Relaxed structures from a DFT study of these cases:
- the reaction Zn* + THF(g) → Zn(THF)* at a top Zn atom (originally bonded to 4 F and 1 O) on fluorinated wurtzite ZnO(10-10), with 11.9 F per nm²
- the reaction Zn(THF)* + 2 F* → Zn vacancy + ZnF2(THF)(g) at a top Zn atom (originally bonded to 4 F and 1 O) on fluorinated wurtzite ZnO(10-10), with 11.9 F per nm²
- the reaction Zn* + 2 F* → Zn vacancy + ZnF2(g) at a top Zn atom (originally bonded to 4 F and 1 O) on fluorinated wurtzite ZnO(10-10), with 11.9 F per nm²
- the reaction Zn* + 2 F* + THF(g) → Zn vacancy + ZnF2(THF)(g) at a top Zn atom (originally bonded to 4 F and 1 O) on fluorinated wurtzite ZnO(10-10), with 11.9 F per nm²
- a top Zn atom (originally bonded to 4 F and 1 O) carrying 1 THF on fluorinated wurtzite ZnO(10-10), with 11.9 F per nm²

They can include metastable forms and reference structures, such as a clean host or a free molecule. Learned potentials proposed many of the starting structures, and made any amorphous part.

A slab (C4F32H8O49Zn64), relaxed in r2SCAN+rVV10 with the first 72 atoms held:
157
Lattice="12.232 0 0 -5.4269 10.9622 0 0 0 32.5" pbc="T T F"
F 7.604 2.604 6
F 3.189 5.344 6
F -1.225 8.085 6
F 6.592 10.825 6
F 5.708 0.108 6.566
F 1.293 2.848 6.566
F 9.11 5.589 6.566
F 4.696 8.329 6.566
Zn 0.763 1.065 7.164
Zn 8.58 3.806 7.164
Zn 4.166 6.546 7.164
Zn -0.249 9.287 7.164
Zn 6.806 1.475 7.353
Zn 2.391 4.216 7.353
Zn -2.023 6.957 7.353
Zn 5.794 9.697 7.353
O 2.419 0.333 7.753
O 10.237 3.073 7.753
O 5.822 5.814 7.753
O 1.407 8.554 7.753
F 8.484 0.379 7.923
F 4.069 3.119 7.923
F -0.345 5.86 7.923
F 7.472 8.6 7.923
O 11.643 0.29 8.563
Zn 10.093 1.431 8.645
O 7.228 3.031 8.563
Zn 5.678 4.171 8.645
O 2.813 5.771 8.563
Zn 1.264 6.912 8.645
O -1.601 8.512 8.563
Zn -3.151 9.652 8.645
Zn 3.641 1.34 8.679
Zn -0.774 4.081 8.679
Zn 7.043 6.822 8.679
Zn 2.629 9.562 8.679
F 5.519 0.695 8.988
F 1.105 3.436 8.988
F 8.922 6.176 8.988
F 4.507 8.917 8.988
Zn 12.2 0.006 10.413
Zn 7.785 2.747 10.413
Zn 3.371 5.487 10.413
Zn -1.044 8.228 10.413
O 9.46 1.704 10.505
O 5.045 4.444 10.505
O 0.63 7.185 10.505
O -3.784 9.925 10.505
O 3.331 1.725 10.573
O -1.083 4.466 10.573
O 6.734 7.206 10.573
O 2.319 9.947 10.573
Zn 6.114 0.017 10.766
Zn 1.699 2.757 10.766
Zn -2.716 5.498 10.766
Zn 5.102 8.238 10.766
Zn 9.171 0.023 11.44
Zn 10.832 2.724 11.447
Zn 4.756 2.763 11.44
Zn 0.342 5.504 11.44
Zn 6.417 5.465 11.447
Zn -4.073 8.244 11.44
Zn 2.002 8.205 11.447
Zn -2.412 10.946 11.447
O 0.27 1.677 11.48
O 6.446 1.766 11.519
O 8.087 4.417 11.48
O 2.031 4.507 11.519
O -2.384 7.247 11.519
O 3.673 7.158 11.48
O -0.742 9.898 11.48
O 5.433 9.988 11.519
O 2.482 0.296 13.337
O 8.656 0.388 13.306
Zn 0.805 1.341 13.347
O 10.31 3.041 13.347
O 4.24 3.131 13.309
Zn 8.617 4.052 13.339
O 5.878 5.771 13.342
O -0.147 5.87 13.326
Zn 4.183 6.794 13.346
O 7.665 8.607 13.305
Zn -0.197 9.546 13.344
Zn 6.981 1.412 13.377
Zn 2.555 4.154 13.385
Zn -1.825 6.889 13.372
O 1.475 8.497 13.357
Zn 5.993 9.628 13.356
Zn 7.332 6.845 14.02
Zn 2.902 9.597 14.043
Zn 3.91 1.38 14.058
Zn -0.508 4.134 14.102
O 5.55 0.341 14.211
O 1.127 3.08 14.231
O 8.962 5.809 14.176
O 4.547 8.566 14.17
O 11.662 0.341 14.299
O 7.272 3.069 14.349
O 2.835 5.818 14.348
O -1.531 8.546 14.341
Zn 9.989 1.373 14.406
Zn 5.587 4.099 14.415
Zn -3.207 9.573 14.395
Zn 1.152 6.846 14.493
F 3.316 2.007 15.85
F 6.766 7.506 15.812
F 2.305 10.257 15.838
F -1.102 4.818 15.877
Zn 4.892 8.175 16.034
Zn 0.074 0.032 16.119
Zn 1.424 2.726 16.138
Zn 9.255 5.443 16.072
Zn 0.416 10.924 16.105
Zn 7.918 2.802 16.207
Zn 3.463 5.499 16.202
Zn -0.925 8.28 16.223
O -3.797 9.88 16.222
O 9.459 1.638 16.27
O 5.033 4.367 16.265
O 0.637 7.162 16.374
F -2.634 7.276 16.727
F 6.312 1.721 16.898
F 1.855 4.484 16.854
F 5.277 9.945 16.85
O 3.774 7.148 17.041
O 0.313 1.609 17.085
O 8.049 4.468 17.063
O -0.833 9.966 17.05
Zn 9.027 0.06 17.445
Zn 8.002 8.341 17.421
Zn 4.634 2.828 17.479
Zn 10.865 2.312 17.643
Zn 6.367 5.198 17.613
Zn 2.112 7.864 17.617
Zn -2.505 10.734 17.575
Zn 0.169 5.662 17.73
F 3.532 1.487 18.292
F -0.703 4.004 18.27
F 6.952 6.957 18.261
F 2.533 9.65 18.27
F 9.852 1.148 18.822
F 5.475 3.956 18.818
F 1.584 6.449 18.828
F -3.439 9.494 18.783
H 9.323 5.438 18.966
O -1.193 6.601 19.015
H -1.132 8.667 19.177
C -2.236 5.853 19.717
C -0.855 7.805 19.786
H 0.219 7.795 19.959
H -3.608 7.469 20.118
H -1.759 5.035 20.261
C -2.871 6.863 20.644
C -1.674 7.716 21.061
H -1.964 8.703 21.417
H 8.869 6.378 21.487
H -1.103 7.215 21.846

A slab (C4F32H8O49Zn64), relaxed in r2SCAN+rVV10 with the first 72 atoms held:
157
Lattice="12.232 0 0 -5.4269 10.9622 0 0 0 32.5" pbc="T T F"
F 7.604 2.604 6
F 3.189 5.344 6
F -1.225 8.085 6
F 6.592 10.825 6
F 5.708 0.108 6.566
F 1.293 2.848 6.566
F 9.11 5.589 6.566
F 4.696 8.329 6.566
Zn 0.763 1.065 7.164
Zn 8.58 3.806 7.164
Zn 4.166 6.546 7.164
Zn -0.249 9.287 7.164
Zn 6.806 1.475 7.353
Zn 2.391 4.216 7.353
Zn -2.023 6.957 7.353
Zn 5.794 9.697 7.353
O 2.419 0.333 7.753
O 10.237 3.073 7.753
O 5.822 5.814 7.753
O 1.407 8.554 7.753
F 8.484 0.379 7.923
F 4.069 3.119 7.923
F -0.345 5.86 7.923
F 7.472 8.6 7.923
O 11.643 0.29 8.563
Zn 10.093 1.431 8.645
O 7.228 3.031 8.563
Zn 5.678 4.171 8.645
O 2.813 5.771 8.563
Zn 1.264 6.912 8.645
O -1.601 8.512 8.563
Zn -3.151 9.652 8.645
Zn 3.641 1.34 8.679
Zn -0.774 4.081 8.679
Zn 7.043 6.822 8.679
Zn 2.629 9.562 8.679
F 5.519 0.695 8.988
F 1.105 3.436 8.988
F 8.922 6.176 8.988
F 4.507 8.917 8.988
Zn 12.2 0.006 10.413
Zn 7.785 2.747 10.413
Zn 3.371 5.487 10.413
Zn -1.044 8.228 10.413
O 9.46 1.704 10.505
O 5.045 4.444 10.505
O 0.63 7.185 10.505
O -3.784 9.925 10.505
O 3.331 1.725 10.573
O -1.083 4.466 10.573
O 6.734 7.206 10.573
O 2.319 9.947 10.573
Zn 6.114 0.017 10.766
Zn 1.699 2.757 10.766
Zn -2.716 5.498 10.766
Zn 5.102 8.238 10.766
Zn 9.171 0.023 11.44
Zn 10.832 2.724 11.447
Zn 4.756 2.763 11.44
Zn 0.342 5.504 11.44
Zn 6.417 5.465 11.447
Zn -4.073 8.244 11.44
Zn 2.002 8.205 11.447
Zn -2.412 10.946 11.447
O 0.27 1.677 11.48
O 6.446 1.766 11.519
O 8.087 4.417 11.48
O 2.031 4.507 11.519
O -2.384 7.247 11.519
O 3.673 7.158 11.48
O -0.742 9.898 11.48
O 5.433 9.988 11.519
O 2.482 0.292 13.341
O 8.657 0.392 13.306
Zn 0.804 1.337 13.346
O 10.312 3.038 13.347
O 4.239 3.128 13.308
Zn 8.614 4.038 13.331
O 5.878 5.772 13.34
O -0.151 5.873 13.324
Zn 4.188 6.799 13.345
O 7.67 8.613 13.308
Zn -0.207 9.541 13.348
Zn 6.976 1.405 13.379
Zn 2.556 4.154 13.382
Zn -1.829 6.897 13.378
O 1.474 8.504 13.351
Zn 5.996 9.634 13.36
Zn 7.335 6.848 14.012
Zn 2.9 9.602 14.042
Zn 3.909 1.378 14.058
Zn -0.511 4.137 14.098
O 5.547 0.336 14.217
O 1.125 3.083 14.221
O 8.957 5.797 14.157
O 4.545 8.572 14.168
O 11.665 0.343 14.31
O 7.266 3.066 14.347
O 2.84 5.818 14.343
Zn 9.989 1.374 14.412
Zn 5.584 4.1 14.41
O -1.53 8.546 14.362
Zn -3.208 9.575 14.416
Zn 1.157 6.851 14.475
F 3.309 2.015 15.848
F 6.756 7.517 15.796
F 2.31 10.257 15.84
F -1.113 4.814 15.879
Zn 9.221 5.411 16.047
Zn 4.886 8.186 16.034
Zn 0.069 0.071 16.144
Zn 1.422 2.729 16.125
Zn 0.409 10.895 16.105
Zn 7.892 2.789 16.208
Zn 3.472 5.494 16.193
O -3.81 9.905 16.242
O 9.45 1.649 16.27
O 5.033 4.354 16.261
Zn -0.945 8.24 16.267
O 0.66 7.166 16.351
F -2.713 7.273 16.622
F 1.852 4.488 16.848
F 6.294 1.702 16.895
F 5.279 9.952 16.859
O 3.788 7.138 17.04
O 0.262 1.673 17.082
O 8.046 4.446 17.083
O -0.811 9.932 17.081
Zn 7.968 8.334 17.405
Zn 9.035 0.073 17.451
Zn 4.618 2.808 17.47
Zn 10.827 2.387 17.649
Zn 6.358 5.18 17.622
Zn 2.126 7.855 17.602
Zn -2.485 10.684 17.601
Zn 0.186 5.676 17.685
F 6.907 6.955 18.244
F 3.518 1.46 18.286
F -0.776 4.102 18.31
F 2.554 9.64 18.268
F 9.84 1.187 18.82
F 5.446 3.936 18.813
F 1.584 6.432 18.821
O -1.154 6.979 18.774
F -3.419 9.42 18.787
H -2.6 5.492 18.881
C -2.269 6.346 19.467
H -3.067 7.09 19.541
H 0.321 8.272 19.462
C -0.651 7.909 19.781
H -1.361 8.738 19.816
H -1.24 5.017 20.811
C -1.703 6.003 20.836
C -0.638 7.103 21.075
H 0.344 6.663 21.238
H -2.484 5.997 21.596
H -0.88 7.738 21.927

A slab (C4F32H8O49Zn64), relaxed in r2SCAN+rVV10 with the first 72 atoms held:
157
Lattice="12.232 0 0 -5.4269 10.9622 0 0 0 32.5" pbc="T T F"
F 7.604 2.604 6
F 3.189 5.344 6
F -1.225 8.085 6
F 6.592 10.825 6
F 5.708 0.108 6.566
F 1.293 2.848 6.566
F 9.11 5.589 6.566
F 4.696 8.329 6.566
Zn 0.763 1.065 7.164
Zn 8.58 3.806 7.164
Zn 4.166 6.546 7.164
Zn -0.249 9.287 7.164
Zn 6.806 1.475 7.353
Zn 2.391 4.216 7.353
Zn -2.023 6.957 7.353
Zn 5.794 9.697 7.353
O 2.419 0.333 7.753
O 10.237 3.073 7.753
O 5.822 5.814 7.753
O 1.407 8.554 7.753
F 8.484 0.379 7.923
F 4.069 3.119 7.923
F -0.345 5.86 7.923
F 7.472 8.6 7.923
O 11.643 0.29 8.563
Zn 10.093 1.431 8.645
O 7.228 3.031 8.563
Zn 5.678 4.171 8.645
O 2.813 5.771 8.563
Zn 1.264 6.912 8.645
O -1.601 8.512 8.563
Zn -3.151 9.652 8.645
Zn 3.641 1.34 8.679
Zn -0.774 4.081 8.679
Zn 7.043 6.822 8.679
Zn 2.629 9.562 8.679
F 5.519 0.695 8.988
F 1.105 3.436 8.988
F 8.922 6.176 8.988
F 4.507 8.917 8.988
Zn 12.2 0.006 10.413
Zn 7.785 2.747 10.413
Zn 3.371 5.487 10.413
Zn -1.044 8.228 10.413
O 9.46 1.704 10.505
O 5.045 4.444 10.505
O 0.63 7.185 10.505
O -3.784 9.925 10.505
O 3.331 1.725 10.573
O -1.083 4.466 10.573
O 6.734 7.206 10.573
O 2.319 9.947 10.573
Zn 6.114 0.017 10.766
Zn 1.699 2.757 10.766
Zn -2.716 5.498 10.766
Zn 5.102 8.238 10.766
Zn 9.171 0.023 11.44
Zn 10.832 2.724 11.447
Zn 4.756 2.763 11.44
Zn 0.342 5.504 11.44
Zn 6.417 5.465 11.447
Zn -4.073 8.244 11.44
Zn 2.002 8.205 11.447
Zn -2.412 10.946 11.447
O 0.27 1.677 11.48
O 6.446 1.766 11.519
O 8.087 4.417 11.48
O 2.031 4.507 11.519
O -2.384 7.247 11.519
O 3.673 7.158 11.48
O -0.742 9.898 11.48
O 5.433 9.988 11.519
O 2.492 0.294 13.345
O 8.637 0.349 13.33
Zn 0.807 1.325 13.341
O 10.265 3 13.301
O 4.261 3.147 13.305
O -0.192 5.835 13.325
O 5.896 5.804 13.339
Zn 4.215 6.842 13.348
O 1.446 8.472 13.328
O 7.667 8.626 13.313
Zn 6.992 1.424 13.372
Zn 8.621 4.083 13.354
Zn 2.587 4.176 13.37
Zn -1.845 6.901 13.384
Zn -0.216 9.534 13.351
Zn 5.986 9.647 13.379
Zn 3.921 1.391 14.025
Zn -0.527 4.076 14.032
Zn 7.33 6.877 14.06
Zn 2.865 9.562 14.064
O 5.554 0.344 14.196
O 1.148 3.093 14.168
O 8.957 5.829 14.236
O 4.548 8.592 14.227
O 11.684 0.35 14.343
O 7.254 3.092 14.332
O 2.867 5.84 14.322
Zn 9.989 1.356 14.4
Zn 5.584 4.141 14.413
Zn 1.152 6.811 14.439
O -1.551 8.549 14.373
Zn -3.225 9.592 14.44
F 3.349 2.078 15.814
F -1.396 4.256 15.792
F 6.73 7.569 15.841
F 2.068 9.848 15.877
Zn 1.469 2.794 16.063
Zn 9.26 5.449 16.139
Zn 4.868 8.279 16.133
Zn 0.368 10.946 16.085
Zn 0.115 0.164 16.203
O 9.419 1.655 16.236
Zn 7.884 2.813 16.183
Zn 3.498 5.656 16.186
Zn -0.891 8.222 16.243
O 5.03 4.469 16.257
O 0.617 7.039 16.287
O -3.807 9.924 16.274
F 6.242 1.756 16.849
F 1.976 4.512 16.849
F -2.587 7.237 16.875
O 0.232 1.839 17.035
F 5.362 10.021 16.96
O 8.038 4.443 17.097
O 3.597 7.315 17.061
O -0.787 9.911 17.069
Zn 4.582 2.881 17.408
Zn 10.849 2.788 17.457
Zn 2 8.295 17.461
Zn 7.993 8.35 17.462
Zn 9.261 0.324 17.635
Zn 6.383 5.191 17.643
Zn -2.434 10.648 17.649
Zn 0.55 5.824 17.908
F 3.517 1.488 18.241
F -0.89 4.556 18.202
F 6.89 6.977 18.268
F 2.729 9.959 18.326
F 10.023 1.638 18.816
F 5.349 4.001 18.813
F 0.838 7.574 18.81
F -3.442 9.476 18.83
H 1.315 3.003 19.07
O 1.539 5.029 19.5
H 3.521 5.672 19.489
C 1.379 3.647 19.949
H 3.416 2.987 20.221
C 2.671 5.655 20.178
H 2.372 6.671 20.423
H 0.438 3.594 20.5
C 2.591 3.374 20.82
C 2.933 4.759 21.369
H 2.37 2.647 21.602
H 3.965 4.836 21.713
H 2.268 5.024 22.195

A molecule (C4F2H8OZn), relaxed in r2SCAN+rVV10:
16
C4F2H8OZn
Zn 0.499 -2.476 0.422
F 1.314 -2.835 -1.089
F 0.047 -2.544 2.116
O -0.59 -0.8 -0.159
C -0.142 -0.026 -1.297
C 0.632 1.144 -0.69
C 0.083 1.26 0.754
C -0.98 0.169 0.841
H 0.446 -0.694 -1.921
H -1.031 0.31 -1.839
H 1.7 0.931 -0.68
H 0.482 2.056 -1.267
H 0.874 1.078 1.481
H -0.339 2.242 0.963
H -1.023 -0.359 1.791
H -1.973 0.542 0.572

A molecule (C4F2H8OZn), relaxed in r2SCAN+rVV10:
16
C4F2H8OZn
Zn -1.627 2.052 -0.909
F -2.42 1.934 -2.459
F -1.139 2.735 0.638
O -0.515 0.26 -0.652
C 0.904 0.502 -0.491
C 1.456 -0.81 0.057
C 0.238 -1.472 0.748
C -0.896 -0.474 0.538
H 1.292 0.783 -1.469
H 1.034 1.329 0.215
H 1.825 -1.44 -0.751
H 2.279 -0.631 0.747
H 0.41 -1.652 1.808
H 0.004 -2.425 0.278
H -0.979 0.236 1.367
H -1.865 -0.927 0.335
